Relaxed surfaces of TiS2 (P-3m1)

Miller indices refer to the conventional cell with roughly a = 3.4 Å, c = 5.7 Å. A slab's termination, or an adsorbate's site, needn't be the most stable one. Unless it was free, the lattice is the bulk crystal's, which may come from another functional.

A (0001) slab (4 S and 2 Ti atoms), relaxed in RPBE:
6
Lattice="3.3531 0 0 -1.6766 2.9039 0 0 0 23.0699" pbc="T T F"
S 1.677 0.968 6.134
Ti 0 0 7.596
S 0 1.936 9.057
S 1.677 0.968 14.013
Ti 0 0 15.474
S 0 1.936 16.936

A (0001) slab with H added as an adsorbate (1 H, 12 S and 6 Ti atoms), relaxed in RPBE with the first 9 atoms held:
19
Lattice="0 5.8078 0 -5.0297 2.9039 0 0 0 23.0699" pbc="T T F"
S -1.677 0.968 4.884
S -3.353 3.872 4.884
S 0 3.872 4.884
Ti 0 0 6.346
Ti -1.677 2.904 6.346
Ti -3.353 5.808 6.346
S -3.353 1.936 7.807
S 0 1.936 7.807
S -1.677 4.84 7.807
S -3.124 3.788 12.549
S -1.489 6.619 12.549
S -4.884 6.692 12.549
Ti -1.489 2.668 13.979
Ti -4.731 2.859 13.979
Ti -3.276 5.764 13.98
S -1.489 4.732 15.399
S -3.165 1.828 15.499
S -4.842 4.731 15.499
H -1.491 4.733 16.751

A (0001) slab with H added as an adsorbate (1 H, 12 S and 6 Ti atoms), relaxed in RPBE with the first 9 atoms held:
19
Lattice="0 5.8078 0 -5.0297 2.9039 0 0 0 23.0699" pbc="T T F"
S -1.677 0.968 4.884
S -3.353 3.872 4.884
S 0 3.872 4.884
Ti 0 0 6.346
Ti -1.677 2.904 6.346
Ti -3.353 5.808 6.346
S -3.353 1.936 7.807
S 0 1.936 7.807
S -1.677 4.84 7.807
S -1.664 0.982 12.73
S -3.359 3.854 12.73
S -0.002 3.873 12.759
Ti -3.287 5.77 14.121
Ti -1.67 2.91 14.203
Ti -0.002 5.799 14.203
S -1.681 4.843 15.672
S -0.022 1.973 15.764
S -3.396 7.744 15.764
H -4.131 6.257 15.911

A (0001) slab (12 S and 6 Ti atoms), relaxed in RPBE with the first 9 atoms held:
18
Lattice="0 5.8078 0 -5.0297 2.9039 0 0 0 23.0699" pbc="T T F"
S -1.677 0.968 4.884
S -3.353 3.872 4.884
S 0 3.872 4.884
Ti 0 0 6.346
Ti -1.677 2.904 6.346
Ti -3.353 5.808 6.346
S -3.353 1.936 7.807
S 0 1.936 7.807
S -1.677 4.84 7.807
S -3.203 3.786 12.685
S -4.881 6.69 12.685
S -1.527 6.689 12.685
Ti -4.881 2.818 14.147
Ti -1.527 2.818 14.147
Ti -3.204 5.722 14.148
S -3.204 1.85 15.61
S -4.881 4.754 15.61
S -1.527 4.754 15.611

A (0001) slab with O added as an adsorbate (1 O, 12 S and 6 Ti atoms), relaxed in RPBE with the first 9 atoms held:
19
Lattice="0 5.8078 0 -5.0297 2.9039 0 0 0 23.0699" pbc="T T F"
S -1.677 0.968 4.884
S -3.353 3.872 4.884
S 0 3.872 4.884
Ti 0 0 6.346
Ti -1.677 2.904 6.346
Ti -3.353 5.808 6.346
S -3.353 1.936 7.807
S 0 1.936 7.807
S -1.677 4.84 7.807
S -3.316 3.896 12.773
S -0.041 3.895 12.767
S -1.679 6.731 12.773
Ti -1.677 2.846 14.203
Ti -4.979 2.933 14.203
Ti -3.412 5.842 14.206
S -3.359 1.942 15.697
S -0.008 1.938 15.697
S -1.685 4.844 15.7
O -1.683 4.844 17.205

A (0001) slab with CO added as an adsorbate (1 C, 1 O, 12 S and 6 Ti atoms), relaxed in RPBE with the first 9 atoms held:
20
Lattice="0 5.8078 0 -5.0297 2.9039 0 0 0 23.0699" pbc="T T F"
S -1.677 0.968 4.884
S -3.353 3.872 4.884
S 0 3.872 4.884
Ti 0 0 6.346
Ti -1.677 2.904 6.346
Ti -3.353 5.808 6.346
S -3.353 1.936 7.807
S 0 1.936 7.807
S -1.677 4.84 7.807
S -1.681 0.97 12.593
S -3.357 3.874 12.593
S -0.004 3.874 12.593
Ti -0.004 0.002 14.056
Ti -1.681 2.906 14.056
Ti -3.357 5.81 14.056
S -3.357 1.938 15.519
S -0.004 1.938 15.519
S -1.681 4.842 15.519
O -4.929 7.119 19.578
C -0.632 3.393 19.869

A (0001) slab with N added as an adsorbate (1 N, 12 S and 6 Ti atoms), relaxed in RPBE with the first 9 atoms held:
19
Lattice="0 5.8078 0 -5.0297 2.9039 0 0 0 23.0699" pbc="T T F"
S -1.677 0.968 4.884
S -3.353 3.872 4.884
S 0 3.872 4.884
Ti 0 0 6.346
Ti -1.677 2.904 6.346
Ti -3.353 5.808 6.346
S -3.353 1.936 7.807
S 0 1.936 7.807
S -1.677 4.84 7.807
S -1.614 0.932 12.725
S -3.354 3.864 12.709
S -5.023 6.78 12.709
Ti -1.698 2.879 14.092
Ti -3.342 5.839 14.092
Ti -4.919 2.84 14.263
S -3.185 1.839 15.649
S -0.164 1.95 15.832
S -1.771 4.975 15.832
N -0.382 0.221 16.184

A (0001) slab with N added as an adsorbate (1 N, 12 S and 6 Ti atoms), relaxed in RPBE with the first 9 atoms held:
19
Lattice="0 5.8078 0 -5.0297 2.9039 0 0 0 23.0699" pbc="T T F"
S -1.677 0.968 4.884
S -3.353 3.872 4.884
S 0 3.872 4.884
Ti 0 0 6.346
Ti -1.677 2.904 6.346
Ti -3.353 5.808 6.346
S -3.353 1.936 7.807
S 0 1.936 7.807
S -1.677 4.84 7.807
S -3.489 3.584 12.654
S -0.031 3.649 12.678
S -1.603 6.488 12.654
Ti -1.783 2.733 13.951
Ti -3.31 5.637 13.951
Ti -0.031 5.568 14.405
S -1.907 4.435 15.584
S -3.185 7.339 15.584
S -0.031 1.911 15.85
N -0.03 0.339 16.251

A (0001) slab with C added as an adsorbate (1 C, 12 S and 6 Ti atoms), relaxed in RPBE with the first 9 atoms held:
19
Lattice="0 5.8078 0 -5.0297 2.9039 0 0 0 23.0699" pbc="T T F"
S -1.677 0.968 4.884
S -3.353 3.872 4.884
S 0 3.872 4.884
Ti 0 0 6.346
Ti -1.677 2.904 6.346
Ti -3.353 5.808 6.346
S -3.353 1.936 7.807
S 0 1.936 7.807
S -1.677 4.84 7.807
S -1.66 0.959 12.47
S -3.338 3.862 12.787
S -5.014 6.768 12.787
Ti -0.121 0.07 14.062
Ti -1.661 2.735 14.059
Ti -3.199 5.878 14.059
C -1.659 0.958 15.643
S -3.208 1.852 15.908
S -0.112 1.851 15.912
S -1.659 4.979 15.912

A (0001) slab (4 S and 2 Ti atoms), relaxed in RPBE:
6
Lattice="3.411 0 0 -1.7055 2.954 0 0 0 23.2789" pbc="T T F"
S 1.706 0.985 6.332
Ti 0 0 7.77
S 0 1.969 9.208
S 1.706 0.985 14.071
Ti 0 0 15.509
S 0 1.969 16.947

A (0001) slab with H added as an adsorbate (1 H, 12 S and 6 Ti atoms), relaxed in RPBE with the first 9 atoms held:
19
Lattice="0 5.9081 0 -5.1166 2.954 0 0 0 23.2789" pbc="T T F"
S -1.706 0.985 5.082
S -3.411 3.939 5.082
S 0 3.939 5.082
Ti 0 0 6.52
Ti -1.706 2.954 6.52
Ti -3.411 5.908 6.52
S -3.411 1.969 7.958
S 0 1.969 7.958
S -1.706 4.923 7.958
S -1.673 1.113 12.714
S -0.012 4.001 12.758
S -3.458 4.062 12.757
Ti -3.277 6.095 14.078
Ti -5.088 2.964 14.183
Ti -1.778 3.139 14.183
S -3.434 2.051 15.638
S -1.741 5.027 15.638
S -0.229 1.946 15.849
H -4.186 5.569 16.162

A (0001) slab with H added as an adsorbate (1 H, 12 S and 6 Ti atoms), relaxed in RPBE with the first 9 atoms held:
19
Lattice="0 5.9081 0 -5.1166 2.954 0 0 0 23.2789" pbc="T T F"
S -1.706 0.985 5.082
S -3.411 3.939 5.082
S 0 3.939 5.082
Ti 0 0 6.52
Ti -1.706 2.954 6.52
Ti -3.411 5.908 6.52
S -3.411 1.969 7.958
S 0 1.969 7.958
S -1.706 4.923 7.958
S -1.657 1.248 12.705
S 0 4.118 12.705
S -3.459 4.202 12.705
Ti 0 0.086 14.11
Ti -1.835 3.265 14.11
Ti -3.282 6.219 14.11
S 0 2.205 15.502
S -3.411 2.205 15.612
S -1.706 5.159 15.612
H 0 2.203 16.856

A (0001) slab (12 S and 6 Ti atoms), relaxed in RPBE with the first 9 atoms held:
18
Lattice="0 5.9081 0 -5.1166 2.954 0 0 0 23.2789" pbc="T T F"
S -1.706 0.985 5.082
S -3.411 3.939 5.082
S 0 3.939 5.082
Ti 0 0 6.52
Ti -1.706 2.954 6.52
Ti -3.411 5.908 6.52
S -3.411 1.969 7.958
S 0 1.969 7.958
S -1.706 4.923 7.958
S -3.412 3.925 12.691
S 0 3.923 12.691
S -1.705 6.879 12.691
Ti -1.705 2.939 14.13
Ti -3.411 5.893 14.13
Ti 0 5.893 14.13
S 0 1.954 15.569
S -1.706 4.908 15.569
S -3.411 7.862 15.569

A (0001) slab (8 S and 4 Ti atoms), relaxed in r2SCAN+rVV10 with the first 4 atoms held:
12
Lattice="3.411 0 0 -1.7055 2.954 0 0 0 34.7321" pbc="T T F"
Ti 0 0 14.496
S 0 1.969 15.901
S 1.706 0.985 18.831
Ti 0 0 20.236
S 1.706 0.985 7.347
Ti 0 0 8.754
S 0 1.969 10.158
S 1.706 0.985 13.091
S 0 1.969 21.641
S 1.706 0.985 24.575
Ti 0 0 25.978
S 0 1.969 27.385
